Relaxed point defects in SbCuTe2 (Pnma)

Each is one defect in a periodic cell, named by the atoms that it adds and removes. Nearby atoms may have rearranged, and its site needn't be the most stable one. Unless it was free, the lattice is the bulk crystal's, which may come from another functional.

One Te vacancy (Cu16Sb16Te31, charge +2), relaxed in r2SCAN+rVV10:
63
Lattice="6.8081 -8.5179 0 6.8081 8.5179 0 0 0 15.7776" pbc="T T T"
Sb 8.346 -3.239 0.787
Sb 8.348 5.369 0.785
Sb 8.322 1.064 0.95
Sb 1.492 1.064 0.995
Te 4.268 -3.198 1.525
Te 4.269 1.066 1.512
Te 11.089 1.064 1.516
Te 4.268 5.326 1.526
Cu 5.049 -5.326 2.669
Cu 5.043 -1.06 2.669
Cu 11.857 -1.063 2.669
Cu 5.045 3.19 2.671
Te 7.591 -5.284 2.766
Te 7.58 -1.104 2.753
Te 7.582 3.232 2.752
Te 7.591 7.41 2.764
Te 4.201 -1.091 5.102
Cu 8.481 -0.994 5.128
Te 11.014 -1.047 5.104
Cu 8.477 3.118 5.128
Te 4.2 3.214 5.104
Te 11.011 3.17 5.103
Cu 8.456 -5.312 5.206
Cu 1.648 -1.081 5.203
Te 7.69 -3.154 6.342
Te 0.849 1.062 6.315
Te 7.692 5.28 6.342
Te 7.64 1.062 6.353
Sb 4.877 -3.233 6.985
Sb 4.865 1.061 7.002
Sb 11.736 1.061 7.021
Sb 4.879 5.356 6.986
Sb 8.603 -5.02 8.506
Sb 1.797 -1.377 8.51
Sb 8.677 -0.945 8.829
Sb 8.676 3.065 8.827
Te 5.972 -5.301 9.393
Te 5.893 -1.067 9.387
Te 5.892 3.194 9.387
Te 5.976 7.428 9.392
Te 2.61 -3.245 10.573
Cu 5.156 -3.198 10.567
Te 9.418 -3.155 10.572
Cu 12.082 1.063 10.565
Cu 5.157 5.327 10.567
Cu 5.791 1.063 10.671
Te 9.518 1.061 10.736
Te 6.048 -7.456 13.031
Te 5.997 -3.213 12.996
Cu 8.532 -3.132 12.976
Te 5.996 5.338 12.997
Cu 8.53 5.256 12.977
Te 5.992 1.064 13.12
Cu 8.545 1.063 13.144
Cu 1.527 1.062 14.089
Te 9.389 -5.204 14.177
Te 2.583 -1.189 14.177
Te 9.316 -1.081 14.259
Te 9.317 3.206 14.259
Sb 5.271 -5.326 14.88
Sb 5.302 -1.138 14.937
Sb 12.079 -1.066 14.882
Sb 5.3 3.264 14.938

One Te vacancy (Cu16Sb16Te31, charge -2), loosely relaxed in r2SCAN+rVV10:
63
Lattice="6.8081 -8.5179 0 6.8081 8.5179 0 0 0 15.7776" pbc="T T T"
Sb 8.376 -3.079 0.78
Sb 8.354 5.484 0.824
Sb 8.293 1.17 0.894
Sb 1.463 1.112 1.08
Te 4.293 -3.178 1.505
Te 4.265 1.11 1.515
Te 11.078 1.087 1.484
Te 4.31 5.338 1.502
Cu 5.029 -5.333 2.692
Cu 5.053 -1.052 2.674
Cu 11.867 -1.057 2.683
Cu 5.054 3.201 2.747
Te 7.602 3.258 2.739
Te 7.572 -5.185 2.773
Te 7.609 -0.994 2.751
Te 7.609 7.451 2.891
Te 4.201 -5.081 5.123
Cu 8.523 -1.127 5.141
Te 4.243 -0.777 5.105
Te 11.036 -0.751 5.085
Cu 8.492 3.126 5.116
Te 4.16 3.426 5.142
Cu 8.458 -5.251 5.171
Cu 1.749 -1.057 5.467
Te 7.592 5.256 6.243
Te 7.621 -7.357 6.311
Te 7.644 -3.147 6.38
Te 7.778 1.058 6.389
Sb 4.83 5.748 6.936
Sb 4.818 -2.813 6.96
Sb 4.872 1.529 7.202
Sb 11.509 1.662 7.382
Sb 1.989 -1.268 8.62
Sb 8.776 2.784 8.604
Sb 8.739 -1.487 8.734
Sb 2.148 1.808 8.728
Te 6.067 -5.337 9.404
Te 5.947 -1.169 9.415
Te 5.881 3.261 9.393
Te 6.021 7.423 9.353
Te 9.394 -3.532 10.521
Cu 5.716 1.066 10.502
Cu 11.965 1.059 10.47
Cu 5.083 -3.262 10.567
Te 9.427 0.857 10.642
Te 9.382 5.237 10.584
Cu 5.077 5.428 10.578
Cu 8.594 -3.077 12.88
Te 6.048 -7.535 12.957
Te 6.047 -3.294 12.952
Te 5.896 0.99 12.999
Cu 8.453 1.074 13.003
Te 6.005 5.234 12.973
Cu 8.55 5.284 12.988
Te 9.364 -5.201 14.172
Te 2.576 -1.163 14.198
Te 9.287 -1.05 14.238
Cu 1.453 1.079 14.195
Te 9.265 3.171 14.24
Sb 5.229 -5.478 14.83
Sb 12.063 -1.192 14.815
Sb 5.333 -1.248 14.879
Sb 5.269 3.084 14.937

One Cu vacancy (Cu15Sb16Te32, charge -1), relaxed in r2SCAN+rVV10:
63
Lattice="6.8081 -8.5179 0 6.8081 8.5179 0 0 0 15.7776" pbc="T T T"
Sb 8.37 -3.269 0.759
Sb 8.37 5.4 0.759
Sb 1.517 1.067 0.854
Sb 8.277 1.066 0.947
Te 4.281 -3.194 1.521
Te 4.272 1.066 1.522
Te 11.057 1.065 1.506
Te 4.28 5.325 1.521
Cu 5.049 -5.335 2.675
Te 7.598 -5.318 2.737
Cu 5.054 -1.063 2.682
Cu 11.854 -1.051 2.677
Cu 5.054 3.195 2.682
Te 7.595 7.45 2.735
Te 7.602 -1.104 2.754
Te 7.602 3.235 2.756
Te 4.193 -1.064 5.113
Te 10.994 -1.063 5.111
Te 4.192 3.191 5.112
Te 10.995 3.191 5.11
Cu 8.453 -5.318 5.174
Cu 1.644 -1.07 5.17
Cu 8.439 -1.054 5.193
Cu 8.439 3.184 5.195
Te 0.875 1.064 6.35
Te 7.681 -3.192 6.365
Te 7.68 1.065 6.4
Te 7.68 5.323 6.365
Sb 4.925 -3.197 6.993
Sb 4.914 1.063 6.998
Sb 11.733 1.063 6.997
Sb 4.923 5.322 6.993
Sb 8.721 -5.373 8.821
Sb 8.7 -1.074 8.806
Sb 1.911 -1.013 8.819
Sb 8.7 3.203 8.805
Te 5.941 -5.347 9.408
Te 5.932 -1.053 9.422
Te 12.749 -1.04 9.408
Te 5.933 3.187 9.419
Cu 5.166 -3.203 10.565
Cu 5.089 1.069 10.592
Cu 5.165 5.334 10.563
Te 2.616 -3.174 10.681
Te 9.424 -3.212 10.684
Te 9.457 1.064 10.681
Cu 12.014 1.065 10.693
Te 2.539 1.064 10.756
Te 6.024 -3.204 13.003
Te 5.98 1.07 13.022
Te 6.025 5.344 12.999
Te 6.183 -7.452 13.05
Cu 8.576 -3.223 13.139
Cu 8.517 1.067 13.073
Cu 8.579 5.358 13.133
Te 9.335 -1.054 14.244
Te 2.542 -0.992 14.246
Te 2.543 3.124 14.246
Te 9.334 3.189 14.241
Sb 5.288 -5.367 14.84
Sb 12.097 -1.014 14.843
Sb 5.269 -1.1 14.913
Sb 5.27 3.244 14.914

One Sb vacancy (Cu16Sb15Te32, charge -3), loosely relaxed in r2SCAN+rVV10:
63
Lattice="6.8081 -8.5179 0 6.8081 8.5179 0 0 0 15.7776" pbc="T T T"
Sb 8.335 1.07 0.937
Sb 8.277 -3.374 0.999
Sb 8.276 5.513 0.996
Te 4.062 1.066 1.352
Te 11.081 1.071 1.55
Te 4.261 -3.138 1.552
Te 4.261 5.273 1.554
Te 7.611 -5.529 2.63
Cu 5.13 -0.915 2.574
Te 0.798 -0.848 2.624
Cu 5.127 3.048 2.575
Cu 5.087 -5.273 2.675
Cu 11.89 -1.105 2.673
Te 7.647 -1.095 2.781
Te 7.645 3.233 2.782
Cu 8.391 -5.297 5.039
Cu 1.581 -1.09 5.031
Te 4.163 -1.053 5.001
Te 4.164 3.185 5.002
Te 11.005 -1.054 5.113
Te 11.006 3.185 5.111
Cu 8.455 -1.066 5.215
Cu 8.456 3.198 5.215
Te 0.933 1.064 6.335
Te 7.705 -3.22 6.376
Te 7.647 1.066 6.37
Te 7.705 5.353 6.374
Sb 4.928 -3.151 6.93
Sb 4.868 1.065 6.902
Sb 4.929 5.281 6.931
Sb 11.799 1.064 7.006
Sb 8.708 -5.319 8.796
Sb 1.901 -1.067 8.797
Sb 8.694 -1.056 8.772
Sb 8.693 3.186 8.771
Te 5.941 -5.327 9.391
Te 5.933 -1.065 9.419
Te 12.749 -1.058 9.391
Te 5.932 3.198 9.419
Cu 5.193 -3.209 10.616
Cu 5.157 1.066 10.61
Cu 11.982 1.066 10.608
Cu 5.194 5.341 10.618
Te 2.632 -3.218 10.671
Te 9.441 -3.169 10.672
Te 2.601 1.066 10.719
Te 9.425 1.066 10.665
Te 6.024 -7.452 13.028
Te 6.031 -3.155 13.043
Te 6.033 5.289 13.045
Cu 8.586 -3.215 13.095
Te 6.015 1.068 13.055
Cu 8.575 1.067 13.1
Cu 8.588 5.347 13.095
Cu 1.754 1.067 13.197
Te 9.314 -5.305 14.294
Te 2.508 -1.079 14.292
Te 9.34 -1.063 14.251
Te 9.34 3.197 14.252
Sb 5.292 -5.28 14.87
Sb 12.1 -1.105 14.873
Sb 5.23 -0.939 15.06
Sb 5.227 3.071 15.062

One interstitial Te atom (Cu16Sb16Te33, charge -2), loosely relaxed in r2SCAN+rVV10:
65
Lattice="6.8081 -8.5179 0 6.8081 8.5179 0 0 0 15.7776" pbc="T T T"
Sb 1.347 0.853 0.707
Sb 8.146 1.356 0.703
Sb 8.257 5.36 0.941
Sb 8.477 -3.11 1.047
Te 4.651 5.343 1.208
Te 4.145 1.1 1.432
Te 10.948 1.055 1.423
Te 4.256 -3.186 1.529
Te 7.365 -5.659 2.58
Te 7.379 -0.668 2.588
Cu 4.858 -5.383 2.689
Cu 4.876 -0.994 2.679
Cu 11.855 -1.022 2.658
Cu 5.03 3.185 2.667
Te 7.586 3.236 2.815
Te 7.599 7.462 2.811
Te 9.151 -3.194 3.787
Cu 8.429 -5.314 5.028
Cu 8.444 -1.066 5.022
Te 11.053 -0.899 5.138
Te 4.232 3.006 5.145
Te 4.171 -1.145 5.158
Te 10.968 3.262 5.166
Cu 1.621 -1.021 5.295
Cu 8.417 3.136 5.297
Te 7.712 -7.343 6.386
Te 7.707 0.944 6.391
Te 7.648 5.317 6.356
Te 7.693 -3.199 6.687
Sb 4.91 0.932 7.023
Sb 11.725 1.168 7.019
Sb 4.879 5.305 6.983
Sb 4.903 -3.204 7.188
Sb 8.725 -5.302 8.802
Sb 8.733 -1.096 8.816
Sb 1.938 -1.04 8.763
Sb 8.744 3.157 8.764
Te 5.943 3.204 9.342
Te 5.945 7.428 9.339
Te 5.967 -5.325 9.492
Te 5.975 -1.079 9.492
Te 2.677 -3.2 10.636
Cu 11.964 1.019 10.552
Cu 5.166 1.088 10.559
Cu 5.206 5.317 10.57
Cu 5.227 -3.2 10.658
Te 9.474 -3.205 10.706
Te 2.626 1.022 10.692
Te 9.426 1.092 10.705
Te 6.072 -7.397 12.946
Te 6.065 0.992 12.962
Te 6.055 5.305 12.987
Cu 8.578 5.326 13.005
Te 6.066 -3.205 13.065
Cu 8.594 -3.196 13.095
Cu 1.803 1.048 13.151
Cu 8.601 1.079 13.172
Te 2.595 -1.131 14.195
Te 9.407 3.261 14.19
Te 9.345 -5.32 14.266
Te 9.356 -1.081 14.264
Sb 12.152 -1.048 14.824
Sb 5.327 3.135 14.846
Sb 5.336 -5.363 14.92
Sb 5.332 -1.074 14.919

One interstitial Cu atom (Cu17Sb16Te32, charge +1), relaxed in r2SCAN+rVV10:
65
Lattice="6.8081 -8.5179 0 6.8081 8.5179 0 0 0 15.7776" pbc="T T T"
Sb 1.533 0.973 0.807
Sb 8.381 -3.195 0.922
Sb 8.321 1.048 0.881
Sb 8.273 5.304 0.913
Te 4.232 -3.165 1.497
Te 4.28 1.092 1.516
Te 11.076 1.054 1.496
Te 4.396 5.403 1.529
Te 7.394 -5.457 2.727
Cu 4.823 -5.302 2.705
Cu 5.042 -1.049 2.676
Cu 5.11 3.183 2.746
Te 7.589 -1.066 2.777
Cu 11.914 -0.993 2.768
Te 7.634 3.171 2.803
Te 7.639 7.457 2.777
Cu 9.656 -4.376 3.087
Cu 8.445 -5.328 5.111
Te 4.193 -1.125 5.124
Te 10.989 -1.049 5.141
Te 10.933 3.16 5.149
Cu 1.649 -1.058 5.219
Cu 8.448 -1.081 5.21
Te 4.208 3.133 5.19
Cu 8.381 3.189 5.281
Te 7.682 -3.224 6.36
Te 7.662 1.024 6.405
Te 0.893 1.085 6.372
Te 7.644 5.346 6.382
Sb 4.924 -3.276 6.989
Sb 11.757 1.038 7.019
Sb 4.893 5.323 7.012
Sb 4.943 0.84 7.14
Sb 8.723 -5.294 8.782
Sb 1.9 -1.042 8.784
Sb 8.748 -1.031 8.786
Sb 8.685 3.236 8.764
Te 5.967 -5.313 9.41
Te 12.754 -1.054 9.399
Te 5.981 -1.048 9.423
Te 5.934 3.207 9.398
Cu 5.166 -3.193 10.558
Cu 5.164 1.075 10.566
Cu 11.97 1.072 10.557
Cu 5.162 5.333 10.564
Te 2.628 -3.179 10.665
Te 9.427 -3.173 10.675
Te 2.62 1.081 10.662
Te 9.431 1.097 10.653
Te 6.04 -7.367 12.971
Te 6.026 -3.154 12.993
Te 6.03 1.088 12.993
Te 6.028 5.359 12.979
Cu 8.567 -3.188 13.1
Cu 1.775 1.087 13.097
Cu 8.571 1.076 13.075
Cu 8.568 5.336 13.096
Te 9.345 -1.045 14.249
Te 9.357 -5.304 14.276
Te 2.551 -1.048 14.253
Te 9.325 3.204 14.259
Sb 12.125 -0.958 14.781
Sb 5.312 3.204 14.848
Sb 5.266 -5.25 14.895
Sb 5.317 -1.024 14.876

One interstitial Sb atom (Cu16Sb17Te32, charge +3), loosely relaxed in r2SCAN+rVV10:
65
Lattice="6.8081 -8.5179 0 6.8081 8.5179 0 0 0 15.7776" pbc="T T T"
Sb 8.356 -3.195 0.43
Sb 1.558 0.906 0.862
Sb 8.365 1.226 0.861
Sb 8.288 5.324 0.966
Te 4.316 5.323 1.327
Te 4.245 -3.193 1.531
Te 4.295 1.071 1.533
Te 11.101 1.058 1.534
Te 7.581 -5.341 2.624
Te 7.579 -1.047 2.621
Cu 5.03 -5.316 2.701
Cu 5.029 -1.071 2.705
Cu 11.769 -1.102 2.757
Cu 4.964 3.232 2.756
Te 7.53 3.214 2.806
Te 7.528 7.433 2.803
Sb 9.445 -3.192 3.84
Te 4.121 -1.059 5.109
Te 10.932 3.187 5.108
Cu 8.381 -5.298 5.176
Cu 8.377 -1.092 5.173
Cu 1.571 -1.041 5.235
Te 11.006 -0.968 5.229
Te 4.199 3.094 5.226
Cu 8.383 3.169 5.24
Te 7.66 -7.41 6.398
Te 7.659 1.02 6.397
Te 7.617 5.323 6.359
Te 7.566 -3.194 6.488
Sb 4.761 -3.196 6.92
Sb 4.902 5.318 7.098
Sb 4.967 0.834 7.182
Sb 11.777 1.293 7.183
Sb 8.737 -5.359 8.817
Sb 1.849 -1.109 8.78
Sb 8.735 -1.024 8.816
Sb 8.659 3.248 8.779
Te 5.953 -5.318 9.413
Te 5.952 -1.07 9.413
Te 12.712 -1.082 9.411
Te 5.904 3.212 9.409
Cu 5.147 -3.194 10.573
Cu 5.157 1.061 10.55
Cu 11.965 1.069 10.551
Cu 5.068 5.323 10.574
Te 2.623 -3.192 10.686
Te 9.346 -3.193 10.698
Te 2.615 1.024 10.654
Te 9.423 1.109 10.651
Te 5.996 -7.422 12.982
Te 6.003 -3.194 12.987
Cu 1.716 0.993 13.047
Te 5.997 1.034 12.982
Cu 8.524 1.138 13.045
Te 6.039 5.325 12.951
Cu 8.568 5.324 13.105
Cu 8.554 -3.194 13.177
Te 9.36 -1.001 14.196
Te 2.553 3.132 14.195
Te 2.516 -1.067 14.294
Te 9.324 3.197 14.294
Sb 12.131 -1.046 14.802
Sb 5.324 3.177 14.801
Sb 5.278 -5.32 14.899
Sb 5.278 -1.067 14.899

Te in place of one Cu atom (Cu15Sb16Te33, charge +1), relaxed in r2SCAN+rVV10:
64
Lattice="6.8081 -8.5179 0 6.8081 8.5179 0 0 0 15.7776" pbc="T T T"
Sb 8.424 5.432 0.701
Sb 1.583 1.077 0.849
Sb 8.386 -3.172 0.936
Sb 8.307 1.103 1.008
Te 4.344 -3.253 1.531
Te 4.339 1.049 1.533
Te 11.087 1.061 1.548
Te 4.346 5.349 1.613
Cu 5.072 -1.084 2.683
Te 0.853 -1.024 2.724
Cu 5.12 3.159 2.69
Cu 5.089 -5.367 2.758
Te 7.636 -5.359 2.769
Te 7.615 -1.059 2.823
Cu 11.923 -1.018 2.751
Te 7.65 3.291 2.764
Te 4.192 -1.108 5.1
Te 11.003 -1.041 5.143
Te 4.196 3.219 5.097
Te 10.989 3.174 5.144
Cu 8.458 -5.338 5.194
Cu 1.646 -1.054 5.179
Cu 8.457 -1.06 5.228
Cu 8.447 3.171 5.19
Te 7.627 -3.201 6.338
Te 7.624 5.325 6.311
Te 0.872 1.061 6.399
Te 7.643 1.063 6.366
Sb 4.871 -3.224 7.03
Sb 4.876 1.063 6.95
Sb 11.728 1.069 7.027
Sb 4.863 5.346 7.019
Sb 8.715 -5.252 8.616
Sb 1.874 -1.324 8.59
Sb 8.605 3.135 8.746
Sb 8.62 -1.109 8.75
Te 5.983 -5.271 9.394
Te 5.866 -1.058 9.43
Te 5.856 3.165 9.418
Te 5.972 7.367 9.405
Te 2.712 1 10.349
Cu 11.946 1.052 10.324
Te 2.619 -3.273 10.643
Te 9.424 -3.197 10.643
Te 9.372 1.037 10.564
Cu 5.17 -3.197 10.655
Cu 5.256 1.054 10.745
Cu 5.164 5.303 10.655
Te 7.87 -6.924 12.578
Te 6.109 -3.26 13.045
Te 11.945 0.967 12.967
Cu 8.67 -3.191 13.097
Te 6.196 1.035 13.075
Cu 8.79 1.055 13.108
Te 6.089 5.316 13.054
Cu 8.634 5.413 13.097
Te 2.695 -1.031 14.315
Te 9.328 3.267 14.312
Te 9.336 -1.102 14.38
Te 2.73 3.341 14.461
Sb 5.438 -1.152 14.933
Sb 5.248 -5.266 15.026
Sb 12.096 -1.177 15.016
Sb 5.492 3.176 14.969

Te in place of one Sb atom (Cu16Sb15Te33, charge +1), relaxed in r2SCAN+rVV10:
64
Lattice="6.8081 -8.5179 0 6.8081 8.5179 0 0 0 15.7776" pbc="T T T"
Sb 8.334 -3.162 0.852
Sb 8.306 1.073 0.883
Sb 8.331 5.308 0.852
Te 1.6 1.075 1.004
Te 4.273 -3.191 1.502
Te 4.373 1.072 1.542
Te 11.072 1.068 1.484
Te 4.278 5.328 1.504
Cu 5.028 -5.333 2.674
Cu 5.054 -1.075 2.694
Cu 11.844 -1.046 2.674
Cu 5.055 3.213 2.706
Te 7.565 -5.286 2.804
Te 7.602 -1.06 2.77
Te 7.603 3.204 2.771
Te 7.572 7.429 2.802
Te 4.187 -1.069 5.118
Te 10.999 -1.058 5.104
Te 4.186 3.192 5.123
Te 10.999 3.189 5.105
Cu 8.45 -5.332 5.209
Cu 1.642 -1.059 5.214
Cu 8.452 -1.061 5.209
Cu 8.453 3.191 5.209
Te 7.663 -3.198 6.348
Te 7.66 5.327 6.349
Te 0.862 1.065 6.384
Te 7.676 1.066 6.376
Sb 4.907 -3.207 6.991
Sb 4.915 1.06 7.012
Sb 11.72 1.064 6.992
Sb 4.904 5.333 6.991
Sb 8.692 -5.324 8.781
Sb 1.885 -1.068 8.78
Sb 8.7 -1.066 8.793
Sb 8.699 3.192 8.79
Te 5.935 -5.322 9.398
Te 5.935 -1.067 9.392
Te 12.743 -1.065 9.398
Te 5.934 3.197 9.392
Cu 5.157 -3.194 10.562
Te 2.616 1.064 10.649
Cu 5.161 1.065 10.562
Cu 11.97 1.065 10.557
Cu 5.158 5.325 10.563
Te 2.615 -3.185 10.668
Te 9.423 -3.208 10.669
Te 9.428 1.065 10.665
Te 6.016 -7.444 12.986
Te 6.022 -3.196 12.982
Te 6.021 1.073 12.984
Te 6.022 5.337 12.983
Cu 8.567 -3.198 13.101
Cu 1.75 1.067 13.061
Cu 8.565 1.068 13.097
Cu 8.566 5.332 13.099
Te 9.333 -5.343 14.272
Te 9.344 -1.066 14.267
Te 2.526 -1.041 14.271
Te 9.34 3.203 14.267
Sb 5.297 -1.075 14.839
Sb 5.299 3.221 14.838
Sb 5.298 -5.32 14.863
Sb 12.11 -1.053 14.862

Cu in place of one Te atom (Cu17Sb16Te31, charge +1), relaxed in r2SCAN+rVV10:
64
Lattice="6.8081 -8.5179 0 6.8081 8.5179 0 0 0 15.7776" pbc="T T T"
Sb 8.347 -3.18 0.872
Sb 1.518 1.065 0.895
Sb 8.357 1.065 0.867
Sb 8.347 5.309 0.872
Te 4.306 -3.21 1.494
Te 4.273 1.065 1.525
Te 11.119 1.065 1.485
Te 4.306 5.339 1.493
Cu 5.065 -5.339 2.68
Cu 5.061 -1.076 2.674
Cu 11.873 -1.05 2.68
Cu 5.061 3.205 2.674
Te 7.617 -5.313 2.777
Te 7.606 -1.059 2.752
Te 7.605 3.189 2.752
Te 7.616 7.442 2.777
Te 4.174 -1.082 5.096
Te 10.983 -1.049 5.089
Te 4.174 3.211 5.095
Te 10.983 3.178 5.089
Cu 8.445 -5.384 5.216
Cu 8.423 -1.114 5.184
Cu 1.637 -1.005 5.216
Cu 8.423 3.243 5.183
Te 7.693 1.064 6.315
Te 7.712 -3.225 6.382
Te 7.712 5.353 6.382
Te 0.9 1.064 6.473
Sb 4.937 -3.221 6.934
Sb 4.937 5.349 6.935
Sb 4.932 1.065 6.956
Sb 11.733 1.064 6.997
Sb 8.566 -1.144 8.725
Sb 8.566 3.274 8.724
Sb 8.823 -5.645 9.208
Sb 2.014 -0.742 9.207
Te 6.003 -5.321 9.414
Te 5.803 -1.113 9.373
Te 5.803 3.241 9.373
Te 6.003 7.45 9.414
Cu 11.825 1.064 10.461
Cu 7.556 -7.453 10.643
Cu 5.128 -3.26 10.616
Cu 5.704 1.064 10.588
Te 9.316 1.065 10.566
Cu 5.128 5.389 10.615
Te 2.585 -3.197 10.658
Te 9.394 -3.191 10.658
Te 6.003 -7.453 12.929
Te 6.053 -3.159 13.004
Te 6.043 1.065 13.045
Cu 8.609 1.064 13.042
Te 6.053 5.288 13.004
Cu 8.597 -3.154 13.095
Cu 1.711 1.064 13.086
Cu 8.597 5.282 13.094
Te 2.564 -1.052 14.134
Te 2.565 3.18 14.135
Te 9.383 -1.047 14.256
Te 9.384 3.176 14.256
Sb 5.338 -5.274 14.875
Sb 5.292 -1.068 14.897
Sb 12.146 -1.115 14.875
Sb 5.293 3.197 14.897

Cu in place of one Te atom (Cu17Sb16Te31, charge -1), loosely relaxed in r2SCAN+rVV10:
64
Lattice="6.8081 -8.5179 0 6.8081 8.5179 0 0 0 15.7776" pbc="T T T"
Sb 8.311 -3.284 0.912
Sb 8.313 1.071 0.925
Sb 1.443 1.02 0.99
Sb 8.264 5.325 1.017
Te 4.226 -3.231 1.517
Te 4.237 1.062 1.492
Te 4.274 5.293 1.515
Te 11.066 1.044 1.574
Cu 5.011 -1.092 2.621
Te 7.558 -1.134 2.734
Cu 4.951 -5.328 2.788
Cu 11.78 -1.122 2.784
Cu 4.973 3.155 2.781
Te 7.515 -5.372 2.872
Te 7.539 3.164 2.877
Te 7.531 7.498 2.95
Cu 8.421 -1.051 5.139
Te 4.182 -0.902 5.077
Te 3.989 3.294 5.144
Te 4.183 -5.2 5.224
Te 10.956 -0.752 5.169
Cu 8.444 3.181 5.307
Cu 8.194 -5.454 5.416
Cu 1.654 -0.989 5.405
Te 7.533 5.352 6.342
Te 7.669 -3.109 6.431
Te 7.662 1.042 6.397
Sb 6.293 -6.92 6.531
Cu 2.039 1.122 6.723
Sb 4.759 5.716 6.95
Sb 4.85 -2.946 6.966
Sb 4.897 1.305 7.023
Sb 1.848 -0.946 8.334
Sb 8.763 -5.405 8.759
Sb 8.693 -1.119 8.813
Sb 8.726 3.206 8.886
Te 5.964 -5.462 9.211
Te 5.952 7.445 9.297
Te 5.916 3.175 9.421
Te 5.934 -1.136 9.46
Cu 5.141 -3.33 10.512
Cu 11.981 1.039 10.515
Te 2.594 0.97 10.579
Cu 5.141 1.044 10.557
Cu 5.221 5.375 10.557
Te 2.605 -3.241 10.695
Te 9.478 -3.204 10.697
Te 9.437 1.054 10.69
Te 5.996 -3.331 12.962
Cu 1.744 1.018 13.021
Te 5.994 0.953 12.998
Te 12.795 0.969 12.967
Te 6.035 5.23 12.989
Cu 8.549 -3.231 13.092
Cu 8.544 1.039 13.088
Cu 8.602 5.23 13.107
Te 9.306 -5.386 14.242
Te 2.47 -1.107 14.263
Te 9.28 -1.097 14.296
Te 9.271 3.126 14.377
Sb 5.264 -5.462 14.864
Sb 5.226 -1.213 14.872
Sb 12.052 -1.22 14.868
Sb 5.26 3.059 14.859

Cu in place of one Te atom (Cu17Sb16Te31, charge -3), relaxed in r2SCAN+rVV10:
64
Lattice="6.8081 -8.5179 0 6.8081 8.5179 0 0 0 15.7776" pbc="T T T"
Sb 8.174 5.811 0.615
Sb 8.226 -2.729 0.678
Sb 8.213 1.463 0.784
Sb 1.389 1.454 0.859
Te 4.263 -3.239 1.467
Te 4.232 1.067 1.49
Te 11.039 1.054 1.496
Te 4.283 5.292 1.459
Cu 5.102 -1.116 2.588
Cu 5.114 -5.391 2.664
Cu 11.823 -1.112 2.681
Te 0.745 -0.828 2.71
Te 7.625 -0.824 2.734
Cu 5.105 3.135 2.677
Te 7.615 3.466 2.692
Te 7.618 -5.043 2.764
Te 4.18 -0.944 5.012
Cu 1.64 -0.968 5.123
Te 10.965 -0.861 5.103
Cu 8.397 3.271 5.128
Te 10.96 3.303 5.053
Te 4.175 3.438 5.082
Cu 8.454 -5.312 5.199
Cu 8.411 -1.063 5.189
Te 7.612 -3.176 6.332
Te 7.602 1.132 6.259
Te 7.74 5.422 6.333
Te 0.97 1.107 6.404
Sb 4.847 -2.99 6.94
Sb 4.841 1.312 6.908
Sb 11.864 1.354 7.014
Sb 5.016 5.645 7.009
Sb 8.577 -1.248 8.649
Sb 8.59 3.08 8.684
Te 5.768 -1.062 9.338
Te 5.773 3.198 9.328
Sb 9.103 -5.604 9.443
Te 6.193 -5.367 9.438
Te 6.19 7.428 9.438
Sb 2.275 -0.875 9.558
Cu 11.975 1.051 10.417
Cu 5.228 -3.278 10.549
Te 9.413 0.967 10.532
Cu 4.929 1.108 10.563
Cu 5.24 5.42 10.627
Te 9.488 -3.058 10.724
Te 9.489 5.048 10.704
Cu 2.438 1.076 11.2
Te 5.905 0.706 12.872
Te 12.784 0.685 12.893
Cu 8.439 1.076 12.91
Te 6.031 -3.556 12.988
Te 6.064 4.947 12.998
Cu 8.52 -3.138 13.109
Cu 8.59 5.22 13.101
Cu 1.543 1.037 13.545
Te 2.627 3.183 14.113
Te 2.6 -1.157 14.179
Te 9.355 3.059 14.224
Te 9.304 -1.031 14.26
Sb 5.375 -5.921 14.913
Sb 5.397 2.611 14.902
Sb 12.216 -1.655 15.007
Sb 5.461 -1.686 15.075

Cu in place of one Sb atom (Cu17Sb15Te32, charge -2), relaxed in r2SCAN+rVV10:
64
Lattice="6.8081 -8.5179 0 6.8081 8.5179 0 0 0 15.7776" pbc="T T T"
Sb 8.304 -3.32 0.92
Sb 8.299 1.067 0.93
Sb 8.303 5.454 0.92
Te 4.288 1.065 1.426
Te 4.264 -3.15 1.527
Te 11.055 1.066 1.507
Te 4.264 5.282 1.528
Cu 1.868 1.067 1.948
Te 7.511 -5.386 2.709
Cu 4.968 -5.307 2.68
Cu 11.779 -1.079 2.679
Cu 5.139 -1.017 2.657
Cu 5.14 3.147 2.656
Te 7.513 7.519 2.709
Te 7.663 -1.112 2.773
Te 7.664 3.245 2.774
Cu 8.426 -5.301 5.1
Cu 1.617 -1.087 5.101
Te 4.176 -1.06 5.056
Te 10.993 -1.056 5.134
Te 4.176 3.189 5.055
Te 10.993 3.186 5.135
Cu 8.45 -1.067 5.22
Cu 8.45 3.197 5.22
Te 0.918 1.065 6.335
Te 7.696 -3.212 6.386
Te 7.644 1.065 6.366
Te 7.695 5.341 6.386
Sb 4.875 1.065 6.943
Sb 4.927 -3.163 6.963
Sb 11.783 1.065 7.006
Sb 4.926 5.293 6.962
Sb 8.707 -5.318 8.792
Sb 1.899 -1.071 8.792
Sb 8.696 -1.056 8.772
Sb 8.696 3.186 8.771
Te 5.943 -5.323 9.39
Te 5.934 -1.065 9.398
Te 12.751 -1.065 9.389
Te 5.934 3.195 9.397
Cu 5.177 -3.198 10.587
Cu 5.16 1.065 10.574
Cu 11.973 1.065 10.577
Cu 5.177 5.328 10.587
Te 2.624 -3.21 10.667
Te 9.432 -3.179 10.667
Te 2.612 1.065 10.687
Te 9.421 1.065 10.67
Te 6.02 -7.453 13.005
Te 6.038 -3.183 13.016
Te 6.009 1.065 13.017
Te 6.037 5.312 13.016
Cu 8.601 -3.242 13.103
Cu 1.751 1.065 13.133
Cu 8.563 1.065 13.105
Cu 8.601 5.371 13.103
Te 9.344 -1.071 14.236
Te 9.344 3.201 14.236
Te 9.311 -5.341 14.304
Te 2.504 -1.048 14.304
Sb 5.292 -5.308 14.875
Sb 12.101 -1.081 14.875
Sb 5.258 -1.013 14.967
Sb 5.257 3.141 14.968
